Relaxed structures from a DFT study of interstitial O near the interface of HfO2/SiO2 on Si(001)

They can include metastable forms and reference structures, such as a clean host or a free molecule. Learned potentials proposed many of the starting structures, and made any amorphous part.

A periodic cell (H4Hf33O131Si122, charge -2), relaxed in r2SCAN:
290
Lattice="10.8885 0 0 0 10.8885 0 1.0762 -0.3654 37.9438" pbc="T T T"
O 2.868 2.709 0.105
O 8.335 8.084 0.164
Si 4.043 3.837 0.293
Si 9.471 9.247 0.273
Si 1.61 1.714 0.421
Si 2.019 7.033 0.386
Si 4.122 9.361 0.432
Si 7.213 6.954 0.506
Si 7.522 1.776 0.584
Si 9.191 3.546 0.62
Si 0.255 8.127 1.543
Si 2.838 0.029 1.61
Si 8.495 -0.006 1.718
Si 5.683 2.759 1.65
Si 3.039 5.441 1.723
Si 8.316 5.36 1.795
Si 5.65 8.17 1.754
Si 0.119 2.735 1.857
Si 4.284 1.355 2.975
Si 9.797 6.767 2.996
Si 1.543 9.509 2.997
Si 1.576 4.131 3.077
Si 4.355 6.778 3.135
Si 7.053 9.545 3.058
Si 9.8 1.263 3.198
Si 6.933 4.078 3.157
Si 5.642 0.003 4.374
Si 2.944 2.712 4.367
Si 8.359 2.678 4.414
Si 0.225 5.464 4.434
Si 8.423 8.133 4.361
Si 2.921 8.166 4.371
Si 5.654 5.437 4.524
Si 0.275 10.805 4.486
Si 4.295 9.514 5.75
Si 1.628 1.341 5.777
Si 7 1.338 5.768
Si 4.265 4.05 5.796
Si 9.742 4.056 5.759
Si 1.582 6.822 5.772
Si 7.076 6.797 5.789
Si 9.756 9.461 5.787
Si 2.967 -0.013 7.138
Si 8.378 -0.035 7.078
Si 0.231 2.696 7.096
Si 5.654 2.698 7.112
Si 2.921 5.444 7.106
Si 8.409 5.415 7.138
Si 0.222 8.126 7.148
Si 5.671 8.146 7.095
Si 9.739 1.326 8.439
Si 7.046 9.49 8.448
Si 4.33 1.351 8.5
Si 7.016 4.049 8.474
Si 1.574 4.084 8.46
Si 4.303 6.781 8.467
Si 9.758 6.771 8.519
Si 1.589 9.496 8.482
Si 11.071 -0.051 9.795
Si 5.708 -0.047 9.79
Si 8.375 2.668 9.798
Si 2.967 2.761 9.794
Si 5.659 5.418 9.819
Si 2.964 8.146 9.83
Si 8.376 8.142 9.838
Si 11.115 5.405 9.853
Si 1.577 1.357 11.037
Si 7.07 1.258 11.179
Si 9.7 4.043 11.162
Si 4.337 4.074 11.234
Si 1.602 6.782 11.196
Si 6.991 6.789 11.188
Si 4.367 9.508 11.166
Si 9.723 9.493 11.231
Si 2.983 0.069 12.362
Si 11.084 2.628 12.399
Si 5.711 2.606 12.498
Si 8.349 5.433 12.517
Si 2.989 5.487 12.586
Si 11.114 8.132 12.554
Si 5.689 8.161 12.598
Si 8.36 -0.08 12.654
Si 1.542 4.02 13.687
Si 1.666 9.597 13.706
Si 7.12 3.898 13.839
Si 4.304 1.308 13.881
Si 9.836 1.266 13.899
Si 9.719 6.777 13.911
Si 4.199 6.981 14.023
Si 7.011 9.464 14.115
O 6.03 4.503 14.925
Si 2.663 2.523 15.044
Si 10.936 5.147 15.042
Si 0.606 0.175 15.139
Si 8.781 2.89 15.15
Si 3.259 8.816 15.196
Si 5.105 10.401 15.197
Si 8.221 7.827 15.43
Si 5.64 5.96 15.502
O 1.626 1.374 15.594
O 9.859 4.037 15.671
O 7.022 6.771 15.77
H 0.833 5.779 16.127
O 3.064 3.343 16.406
O 8.112 2.226 16.497
H 5.388 -0.051 16.596
O 11.217 10.272 16.561
O 2.499 8.678 16.688
O 8.899 8.099 16.923
O 4.961 5.744 16.961
Si 1.287 9.377 17.532
O 6.42 3.687 17.831
Si 2.568 3.377 17.945
Si 7.779 2.801 17.97
O 10.031 5.93 17.967
O 1.035 3.959 18.071
Si 5.24 4.744 18.188
Si 9.778 7.519 18.164
O 11.214 8.262 18.211
O 9.163 3.517 18.482
O 2.658 1.889 18.551
Si 10.469 4.504 18.62
O 3.779 4.203 18.677
O 1.947 10.258 18.727
O 7.341 1.617 18.973
O 5.897 5.586 19.401
Si 2.06 0.771 19.536
O 8.994 7.748 19.606
O 0.566 1.304 19.913
O 6.645 10.134 19.972
Si 7.492 0.626 20.231
O 10.689 4.755 20.198
O 9.096 0.346 20.376
O 2.928 0.621 20.889
Si 6.372 5.197 20.889
Si 10.359 1.074 21.051
O 7.821 4.548 21.137
Si 9.197 8.012 21.199
Hf 5.999 8.839 21.298
O 5.283 4.152 21.515
O 10.38 8.968 21.54
O 7.069 1.257 21.649
O 6.375 6.683 21.567
O 3.266 5.778 21.692
Hf 9.723 4.502 21.834
O 10.022 2.456 21.906
O 4.149 8.258 21.883
O 7.862 8.606 22.026
O 9.318 6.615 22.08
O 2.827 3.175 22.201
Si 3.878 4.384 22.24
O 1.551 7.715 22.153
O 10.962 0.292 22.342
Si 3.018 7.213 22.381
O 5.421 10.286 22.573
Hf 3.14 1.067 22.814
Hf 0.678 9.255 23.111
O 11.285 4.847 23.158
O 2.563 9.982 23.276
Hf 7.58 6.675 23.352
Hf 6.588 0.881 23.539
O 4.916 1.987 23.572
O 1.553 1.826 23.734
O 6.46 5.047 23.843
O 3.827 4.618 23.895
Hf 10.411 1.557 23.968
O 8.395 2.022 24.009
O 8.85 4.906 23.969
O 3.345 7.238 24.054
O 5.88 7.653 24.07
Hf 4.431 9.231 24.131
Hf 1.826 3.839 24.196
Hf 10.422 6.063 24.748
O 11.457 7.857 24.654
O 10.625 10.62 24.744
O 8.729 7.498 24.801
O 6.195 10.183 24.906
O 3.695 0.367 25.04
Hf 7.484 3.638 25.025
Hf 5.034 5.964 25.008
O 10.977 3.099 25.27
O 6.568 1.71 25.55
O 1.368 5.511 25.48
Hf 4.513 2.233 25.691
O 2.681 3.038 25.93
O 5.573 4.051 25.961
Hf 2.143 7.35 26.021
O 3.704 8.798 26.034
O 6.692 6.308 26.339
O 3.746 6.061 26.525
O 8.577 9.81 26.536
O 9.784 6.03 26.622
Hf 6.766 -0.211 26.772
Hf 8.283 7.633 26.796
Hf 10.499 10.442 26.797
O 1.436 0.8 26.864
O 7.986 3.79 26.915
O 1.263 9.145 26.874
Hf 3.014 10.509 26.9
O 9.909 1.479 27.042
Hf 0.922 2.738 27.171
O 4.703 0.92 27.346
O 6.496 8.83 27.571
Hf 6.496 4.946 27.904
O 9.957 7.985 28.028
O 1.927 6.933 28.08
O 7.258 1.164 28.201
O 10.372 3.942 28.213
O 2.216 3.827 28.334
Hf 8.859 2.521 28.382
O 4.875 3.734 28.5
Hf 3.37 5.498 28.508
O 8.012 6.202 28.563
Hf 9.942 5.883 28.754
O 5.211 6.426 28.858
O 2.752 9.75 28.871
O 10.607 10.363 28.885
Hf 0.822 8.54 28.983
Hf 5.577 1.914 29.187
O 0.91 1.897 29.358
O 7.283 3.499 29.407
Hf 5.755 8.357 29.396
O 5.397 10.511 29.657
O 3.71 1.532 29.886
O 11.052 6.964 30.118
Hf 2.346 2.999 30.206
O 9.264 1.905 30.278
O 2.885 5.146 30.393
O 7.367 8.226 30.381
Hf 3.593 10.389 30.521
Hf 10.887 0.516 30.591
O 9.525 4.683 30.754
O 4.391 8.499 30.896
O 0.907 9.384 30.895
O 5.838 2.522 31.236
Hf 7.912 3.264 31.398
O 1.934 0.877 31.605
O 1.044 3.704 31.665
Si 7.699 8.424 31.949
Si 10.564 4.518 31.972
O 3.496 3.403 32.07
O 7.058 4.949 32.078
O 9.161 7.863 32.206
Hf 11.153 7.888 32.15
O 9.867 0.115 32.28
O 2.382 7.231 32.265
O 7.45 9.972 32.317
Si 4.823 2.616 32.515
Hf 2.501 5.202 32.471
O 7.794 1.725 32.628
O 11.224 5.832 32.628
O 3.193 9.854 32.702
O 6.492 7.609 32.769
Si 8.395 0.267 32.929
O 4.247 1.129 32.87
O 4.715 5.964 32.947
Si 2.732 0.493 32.995
Hf 4.041 7.971 32.968
O 9.751 3.605 33.076
Si 6.365 5.954 33.102
O 5.432 3.322 33.851
O 11.176 8.734 33.938
O 1.91 0.791 34.313
O 2.436 5.212 34.426
O 8.253 0.079 34.548
O 7.176 5.845 34.511
Si 9.973 3.446 34.743
O 3.402 7.63 34.819
O 11.501 2.89 35.069
O 9.243 7.47 35.236
O 3.477 2.544 35.315
O 8.776 2.515 35.258
O 9.626 4.921 35.286
Si 5.105 2.802 35.385
Si 10.739 8.144 35.373
O 6.189 1.57 35.516
Si 1.948 1.96 35.454
Si 8.471 6.066 35.488
Si 2.433 6.462 35.455
Si 7.803 1.245 35.577
O 11.808 6.979 35.714
O 5.436 3.806 36.622
O 10.803 9.219 36.612
O 1.865 1.258 36.906
O 2.858 5.89 36.91
O 7.848 5.992 36.979
O 8.153 0.775 37.065
H 10.739 3.599 37.225
H 5.851 9.566 37.163
O 4.122 7.86 37.874

A periodic cell (H4Hf33O131Si122), relaxed in r2SCAN:
290
Lattice="10.8885 0 0 0 10.8885 0 1.0762 -0.3654 37.9438" pbc="T T T"
O 2.878 2.698 0.119
O 8.342 8.082 0.178
Si 9.479 9.244 0.246
Si 4.051 3.83 0.268
Si 1.61 1.709 0.394
Si 2.02 7.022 0.353
Si 4.124 9.357 0.394
Si 7.528 1.773 0.544
Si 7.218 6.946 0.477
Si 9.201 3.55 0.582
Si 0.262 8.12 1.521
Si 2.844 0.021 1.587
Si 5.693 2.752 1.631
Si 8.499 -0.007 1.691
Si 3.044 5.433 1.696
Si 5.653 8.167 1.723
Si 0.12 2.736 1.833
Si 8.326 5.355 1.773
Si 4.292 1.344 2.951
Si 1.583 4.125 3.049
Si 9.807 6.761 2.973
Si 1.552 9.498 2.976
Si 7.056 9.541 3.025
Si 6.95 4.069 3.137
Si 4.364 6.768 3.102
Si 9.805 1.261 3.169
Si 8.425 8.131 4.345
Si 5.649 -0.009 4.361
Si 2.949 2.702 4.352
Si 8.371 2.668 4.417
Si 0.236 5.455 4.417
Si 2.935 8.15 4.359
Si 5.666 5.43 4.51
Si 0.276 10.801 4.47
Si 9.759 4.05 5.75
Si 4.309 9.497 5.736
Si 1.629 1.333 5.765
Si 7.005 1.323 5.76
Si 4.274 4.041 5.778
Si 1.594 6.807 5.759
Si 7.081 6.796 5.779
Si 9.755 9.461 5.774
Si 2.971 -0.035 7.127
Si 8.381 -0.045 7.099
Si 0.236 2.686 7.111
Si 5.659 2.686 7.113
Si 2.934 5.431 7.112
Si 8.417 5.406 7.135
Si 0.229 8.12 7.137
Si 5.686 8.148 7.115
Si 4.34 1.316 8.486
Si 9.742 1.316 8.46
Si 7.027 4.036 8.469
Si 1.589 4.071 8.469
Si 4.319 6.767 8.472
Si 9.771 6.763 8.506
Si 1.591 9.485 8.479
Si 7.05 9.497 8.492
Si 11.08 -0.068 9.82
Si 2.978 2.709 9.791
Si 8.369 2.66 9.832
Si 5.681 5.399 9.832
Si 2.972 8.137 9.837
Si 5.705 -0.031 9.855
Si 11.123 5.404 9.857
Si 8.404 8.128 9.857
Si 1.589 1.329 11.064
Si 4.359 4.012 11.203
Si 9.712 4.044 11.165
Si 1.61 6.777 11.199
Si 7.027 6.765 11.198
Si 4.354 9.492 11.198
Si 7.053 1.294 11.264
Si 9.739 9.48 11.264
Si 2.974 0.044 12.426
Si 11.078 2.613 12.408
Si 2.987 5.393 12.507
Si 5.71 2.667 12.63
Si 8.382 5.417 12.558
Si 5.706 8.126 12.596
Si 11.15 8.128 12.593
Si 8.343 -0.102 12.69
Si 1.543 3.996 13.687
Si 1.639 9.613 13.795
Si 4.302 1.293 13.932
Si 9.798 1.287 13.899
Si 4.404 6.649 13.902
Si 9.758 6.778 13.932
Si 7.105 4.009 13.989
Si 6.991 9.426 14.15
Si 2.636 2.496 15.062
Si 10.972 5.15 15.067
O 3.571 7.408 15.112
Si 0.523 0.202 15.186
Si 8.789 2.91 15.19
Si 5.961 5.605 15.263
Si 5.137 10.426 15.28
Si 8.244 7.801 15.45
Si 3.192 8.961 15.408
O 1.586 1.369 15.621
O 9.894 4.037 15.678
O 7.104 6.675 15.73
H 0.875 5.773 16.148
O 3.05 3.334 16.391
O 8.212 2.168 16.527
H 5.513 0.046 16.63
O 11.073 10.346 16.616
O 5.154 5.335 16.654
O 2.461 8.975 16.871
O 8.866 8.084 16.952
Si 1.142 9.515 17.649
Si 2.598 3.411 17.942
O 6.507 3.559 17.896
Si 7.883 2.721 18.014
O 10.028 5.93 17.997
O 1.081 4.017 18.08
Si 5.336 4.652 18.098
Si 9.742 7.513 18.204
O 11.155 8.294 18.239
O 9.244 3.479 18.507
O 2.676 1.926 18.564
O 3.843 4.232 18.611
Si 10.511 4.515 18.654
O 1.697 10.382 18.883
O 7.443 1.523 18.98
O 5.949 5.599 19.266
Si 2.015 0.9 19.606
O 8.964 7.751 19.64
O 0.579 1.558 20.008
O 6.699 10.098 19.996
O 10.723 4.77 20.227
Si 7.558 0.577 20.268
O 9.169 0.339 20.417
Si 6.374 5.234 20.791
O 2.93 0.674 20.91
Si 10.377 1.145 21.099
O 7.82 4.586 21.08
Si 9.18 8.034 21.228
Hf 5.991 8.844 21.322
O 5.267 4.209 21.429
O 6.366 6.708 21.494
O 10.345 9.007 21.577
O 7.109 1.225 21.671
O 3.237 5.809 21.663
Hf 9.708 4.528 21.837
O 4.132 8.283 21.889
O 9.972 2.485 21.983
O 9.316 6.631 22.092
O 1.532 7.75 22.145
O 7.844 8.609 22.07
O 2.836 3.199 22.192
Si 3.877 4.42 22.198
O 11.021 0.342 22.351
Si 2.994 7.236 22.369
O 5.379 10.325 22.581
Hf 3.136 1.091 22.827
Hf 0.671 9.286 23.119
O 11.284 4.876 23.152
Hf 7.566 6.678 23.332
O 2.564 10.005 23.295
Hf 6.566 0.887 23.553
O 4.9 2.013 23.599
O 1.567 1.866 23.752
O 6.455 5.052 23.817
O 3.828 4.66 23.854
Hf 10.412 1.586 23.996
O 8.385 2.011 24.046
O 8.845 4.904 23.954
O 3.326 7.257 24.046
O 5.864 7.658 24.034
Hf 4.419 9.236 24.12
Hf 1.833 3.881 24.179
Hf 10.414 6.076 24.738
O 11.445 7.871 24.654
O 10.619 10.631 24.738
O 8.71 7.487 24.792
O 6.204 10.182 24.896
Hf 7.486 3.648 25.015
Hf 5.028 5.97 24.986
O 3.702 0.387 25.058
O 10.982 3.133 25.27
O 1.365 5.528 25.475
O 6.559 1.704 25.57
Hf 4.532 2.241 25.744
O 2.704 3.055 25.902
O 5.575 4.055 25.929
Hf 2.142 7.361 26.004
O 3.703 8.816 26.027
O 6.688 6.304 26.326
O 3.746 6.066 26.506
O 8.585 9.8 26.527
O 9.774 6.029 26.613
Hf 6.799 -0.217 26.763
O 1.439 0.81 26.842
Hf 8.281 7.618 26.788
Hf 10.504 10.449 26.79
O 7.983 3.788 26.907
O 1.264 9.152 26.868
Hf 3.003 10.509 26.906
O 9.908 1.485 27.018
Hf 0.926 2.75 27.158
O 4.676 0.909 27.36
O 6.48 8.838 27.557
Hf 6.494 4.941 27.891
O 9.956 7.976 28.026
O 1.934 6.94 28.07
O 7.258 1.153 28.198
O 10.375 3.941 28.204
O 2.227 3.824 28.318
Hf 8.863 2.52 28.374
O 4.894 3.677 28.438
Hf 3.359 5.507 28.486
O 8.006 6.198 28.551
Hf 9.938 5.881 28.751
O 5.209 6.407 28.846
O 2.755 9.751 28.864
O 10.607 10.365 28.872
Hf 11.707 8.539 28.976
Hf 5.589 1.9 29.205
O 0.917 1.894 29.342
O 7.287 3.493 29.402
Hf 5.754 8.346 29.388
O 5.4 10.502 29.659
O 3.719 1.527 29.897
O 11.058 6.958 30.11
Hf 2.351 2.994 30.194
O 9.27 1.906 30.268
O 2.904 5.134 30.376
O 7.369 8.215 30.366
Hf 3.596 10.382 30.518
Hf 10.891 0.516 30.581
O 9.525 4.687 30.74
O 4.39 8.487 30.884
O 0.907 9.383 30.882
O 5.842 2.52 31.235
Hf 7.919 3.263 31.391
O 1.934 0.875 31.6
O 1.047 3.709 31.644
Si 7.699 8.42 31.934
Si 10.567 4.521 31.955
O 3.493 3.397 32.066
O 7.062 4.946 32.069
Hf 11.153 7.885 32.133
O 9.161 7.862 32.199
O 9.871 0.109 32.267
O 2.383 7.229 32.254
O 7.449 9.97 32.296
Si 4.821 2.613 32.508
Hf 2.504 5.202 32.451
O 7.798 1.723 32.622
O 11.225 5.831 32.62
O 3.198 9.851 32.693
O 6.491 7.607 32.756
Si 8.397 0.261 32.909
O 4.248 1.129 32.875
O 4.715 5.959 32.937
Si 2.734 0.488 32.986
Hf 4.044 7.967 32.954
O 9.755 3.6 33.057
Si 6.364 5.953 33.087
O 5.434 3.322 33.842
O 11.188 8.727 33.927
O 1.913 0.783 34.307
O 2.43 5.201 34.411
O 8.255 0.069 34.53
O 7.176 5.843 34.499
Si 9.976 3.441 34.718
O 3.404 7.621 34.811
O 11.501 2.887 35.06
O 8.782 2.511 35.248
O 9.249 7.467 35.234
O 3.48 2.541 35.32
O 9.631 4.915 35.271
Si 1.949 1.96 35.434
Si 5.108 2.796 35.366
Si 2.434 6.452 35.431
Si 10.747 8.136 35.354
Si 7.806 1.241 35.546
O 6.192 1.567 35.51
Si 8.477 6.06 35.462
O 11.814 6.977 35.721
O 5.441 3.799 36.61
O 10.805 9.217 36.597
O 1.861 1.261 36.895
O 2.863 5.872 36.89
O 8.157 0.768 37.041
O 7.859 5.982 36.962
H 5.852 9.562 37.127
H 10.763 3.61 37.198
O 4.121 7.854 37.863

A periodic cell (H4Hf33O131Si122, charge +1, net moment 1 μB), relaxed in r2SCAN:
290
Lattice="10.8885 0 0 0 10.8885 0 1.0762 -0.3654 37.9438" pbc="T T T"
O 2.865 2.722 0.153
O 8.334 8.103 0.208
Si 9.476 9.258 0.234
Si 4.046 3.846 0.258
Si 2.021 7.032 0.339
Si 1.601 1.724 0.39
Si 4.126 9.374 0.384
Si 7.529 1.785 0.529
Si 7.215 6.957 0.47
Si 9.204 3.567 0.571
Si 0.261 8.132 1.524
Si 2.845 0.037 1.588
Si 5.693 2.764 1.63
Si 8.498 0.01 1.696
Si 3.041 5.45 1.706
Si 5.649 8.183 1.726
Si 0.112 2.752 1.841
Si 8.328 5.365 1.775
Si 4.29 1.361 2.945
Si 1.579 4.14 3.046
Si 9.804 6.775 2.967
Si 1.548 9.516 2.969
Si 7.053 9.556 3.021
Si 6.945 4.082 3.13
Si 4.357 6.791 3.104
Si 9.798 1.278 3.173
Si 5.646 0.011 4.366
Si 2.949 2.718 4.359
Si 8.364 2.689 4.428
Si 0.228 5.47 4.425
Si 8.422 8.145 4.35
Si 2.925 8.175 4.372
Si 5.66 5.442 4.508
Si 0.274 10.815 4.473
Si 4.303 9.524 5.74
Si 1.626 1.348 5.762
Si 6.998 1.342 5.762
Si 4.27 4.062 5.78
Si 9.752 4.07 5.756
Si 1.583 6.826 5.762
Si 7.076 6.803 5.772
Si 9.755 9.474 5.772
Si 2.967 -0.004 7.148
Si 8.38 -0.03 7.096
Si 0.236 2.703 7.114
Si 5.653 2.709 7.127
Si 2.926 5.45 7.12
Si 5.676 8.152 7.108
Si 8.41 5.426 7.151
Si 0.219 8.137 7.156
Si 9.742 1.333 8.451
Si 4.33 1.358 8.506
Si 1.58 4.091 8.472
Si 7.018 4.059 8.483
Si 4.309 6.787 8.476
Si 9.759 6.781 8.527
Si 1.587 9.505 8.487
Si 7.047 9.495 8.46
Si 5.706 -0.04 9.817
Si 11.074 -0.046 9.826
Si 8.375 2.675 9.831
Si 2.97 2.767 9.831
Si 5.664 5.424 9.852
Si 11.119 5.414 9.878
Si 8.378 8.149 9.874
Si 2.962 8.154 9.855
Si 1.578 1.361 11.064
Si 7.069 1.26 11.204
Si 9.703 4.055 11.183
Si 1.605 6.787 11.219
Si 6.989 6.799 11.22
Si 4.367 9.514 11.186
Si 4.341 4.081 11.264
Si 9.728 9.499 11.261
Si 2.984 0.075 12.406
Si 11.084 2.635 12.442
Si 5.713 2.606 12.536
Si 8.355 5.439 12.561
Si 2.992 5.497 12.626
Si 11.12 8.135 12.592
Si 5.684 8.172 12.639
Si 8.358 -0.077 12.695
Si 1.543 4.032 13.715
Si 1.664 9.604 13.735
Si 4.308 1.312 13.919
Si 9.831 1.272 13.93
Si 7.118 3.902 13.873
Si 9.725 6.785 13.945
Si 4.194 6.995 14.059
Si 7.005 9.471 14.154
O 5.997 4.508 14.915
Si 2.662 2.535 15.087
Si 10.944 5.157 15.091
Si 0.599 0.177 15.176
Si 8.776 2.893 15.195
Si 3.249 8.825 15.238
Si 5.105 10.411 15.249
Si 5.631 5.956 15.534
Si 8.218 7.828 15.473
O 1.622 1.379 15.598
O 9.863 4.041 15.676
O 7.027 6.754 15.756
H 0.85 5.792 16.162
O 3.055 3.366 16.425
O 8.102 2.225 16.52
H 5.399 -0.037 16.642
O 11.209 10.262 16.572
O 2.483 8.672 16.704
O 8.889 8.105 16.946
O 4.947 5.751 16.977
Si 1.275 9.373 17.566
O 6.418 3.707 17.815
Si 7.766 2.812 18.001
Si 2.558 3.391 17.977
O 10.016 5.93 17.958
O 1.025 3.973 18.07
Si 5.237 4.752 18.214
Si 9.765 7.513 18.198
O 11.203 8.255 18.223
O 2.647 1.891 18.544
O 9.159 3.522 18.484
Si 10.461 4.513 18.642
O 3.776 4.21 18.695
O 1.944 10.266 18.73
O 7.311 1.633 18.989
O 5.904 5.601 19.405
Si 2.05 0.781 19.545
O 8.977 7.747 19.621
O 11.443 1.312 19.904
O 6.633 10.143 19.98
Si 7.476 0.635 20.247
O 10.69 4.779 20.206
O 9.083 0.366 20.374
O 2.924 0.624 20.886
Si 6.377 5.213 20.899
Si 10.35 1.085 21.05
O 7.825 4.558 21.128
Si 9.19 8.026 21.216
Hf 5.995 8.855 21.317
O 5.285 4.163 21.51
O 10.38 8.983 21.527
O 6.382 6.701 21.568
O 7.053 1.268 21.662
O 3.264 5.789 21.675
Hf 9.719 4.512 21.846
O 10.02 2.469 21.904
O 4.149 8.268 21.891
O 7.86 8.628 22.042
O 9.316 6.629 22.089
O 1.55 7.727 22.143
O 2.831 3.179 22.194
Si 3.876 4.395 22.229
O 10.964 0.304 22.335
Si 3.013 7.218 22.374
O 5.384 10.318 22.582
Hf 3.138 1.068 22.807
Hf 0.676 9.261 23.105
O 11.29 4.861 23.154
O 2.56 9.99 23.283
Hf 7.581 6.687 23.36
Hf 6.566 0.892 23.549
O 4.889 1.998 23.601
O 1.562 1.833 23.729
O 6.467 5.054 23.835
O 3.821 4.637 23.88
Hf 10.412 1.563 23.963
O 8.393 2.022 24.011
O 8.856 4.909 23.963
O 3.341 7.243 24.049
O 5.876 7.661 24.071
Hf 4.428 9.228 24.13
Hf 1.827 3.852 24.184
O 11.46 7.859 24.648
Hf 10.425 6.069 24.747
O 10.622 10.624 24.735
O 8.735 7.501 24.807
O 6.207 10.185 24.897
Hf 7.496 3.646 25.021
Hf 5.034 5.963 24.997
O 3.7 0.367 25.053
O 10.984 3.104 25.261
O 1.371 5.51 25.479
O 6.572 1.706 25.558
Hf 4.534 2.235 25.731
O 2.701 3.03 25.904
O 5.579 4.045 25.939
Hf 2.147 7.349 26.008
O 3.706 8.805 26.032
O 6.697 6.296 26.334
O 3.751 6.059 26.515
O 8.589 9.798 26.533
O 9.78 6.02 26.62
Hf 6.804 -0.221 26.763
Hf 8.287 7.617 26.798
Hf 10.51 10.445 26.785
O 1.44 0.8 26.851
O 7.987 3.782 26.915
O 1.266 9.143 26.867
Hf 3.007 10.503 26.902
O 9.911 1.478 27.03
Hf 0.923 2.739 27.157
O 4.679 0.911 27.353
O 6.485 8.835 27.559
Hf 6.498 4.938 27.9
O 9.959 7.968 28.031
O 1.93 6.927 28.072
O 7.255 1.152 28.198
O 10.377 3.932 28.209
O 2.228 3.813 28.32
Hf 8.864 2.515 28.377
O 4.891 3.682 28.454
Hf 3.362 5.496 28.489
O 8.012 6.19 28.561
Hf 9.943 5.874 28.752
O 5.21 6.405 28.852
O 2.759 9.739 28.861
O 10.611 10.356 28.873
Hf 0.823 8.534 28.972
Hf 5.585 1.897 29.201
O 0.914 1.887 29.35
O 7.285 3.487 29.408
Hf 5.755 8.345 29.387
O 5.393 10.495 29.656
O 3.717 1.521 29.901
O 11.058 6.956 30.118
Hf 2.349 2.987 30.194
O 9.265 1.897 30.276
O 2.895 5.132 30.381
O 7.37 8.217 30.368
Hf 3.59 10.375 30.514
Hf 10.889 0.508 30.579
O 9.525 4.677 30.748
O 4.392 8.483 30.891
O 0.918 9.379 30.883
O 5.845 2.506 31.239
Hf 7.918 3.255 31.389
O 1.934 0.872 31.607
O 1.049 3.704 31.653
Si 7.699 8.42 31.935
Si 10.569 4.517 31.959
O 3.497 3.396 32.067
O 7.063 4.938 32.077
Hf 11.153 7.88 32.121
O 9.161 7.863 32.208
O 9.873 0.101 32.273
O 2.383 7.226 32.259
O 7.446 9.969 32.305
Hf 2.504 5.199 32.446
Si 4.821 2.608 32.506
O 7.803 1.724 32.642
O 11.224 5.828 32.625
O 3.201 9.849 32.702
O 6.492 7.604 32.758
Si 8.399 0.258 32.91
O 4.247 1.132 32.897
O 4.715 5.956 32.944
Hf 4.047 7.966 32.947
Si 2.735 0.485 32.989
O 9.759 3.599 33.068
Si 6.364 5.951 33.085
O 5.434 3.322 33.842
O 11.197 8.721 33.927
O 1.914 0.784 34.314
O 2.424 5.197 34.417
O 8.258 0.065 34.538
O 7.175 5.845 34.504
Si 9.976 3.443 34.72
O 3.408 7.623 34.819
O 11.5 2.891 35.079
O 3.482 2.542 35.343
O 8.788 2.513 35.269
O 9.631 4.914 35.287
O 9.253 7.469 35.25
Si 10.754 8.134 35.346
Si 1.948 1.964 35.431
Si 5.108 2.797 35.359
Si 2.435 6.455 35.422
Si 7.807 1.242 35.54
O 6.195 1.574 35.526
Si 8.478 6.061 35.456
O 11.82 6.984 35.746
O 5.436 3.804 36.611
O 10.801 9.223 36.594
O 1.856 1.27 36.902
O 2.87 5.875 36.891
O 8.151 0.765 37.045
O 7.859 5.99 36.965
H 5.852 9.575 37.117
H 10.786 3.64 37.201
O 4.12 7.869 37.875
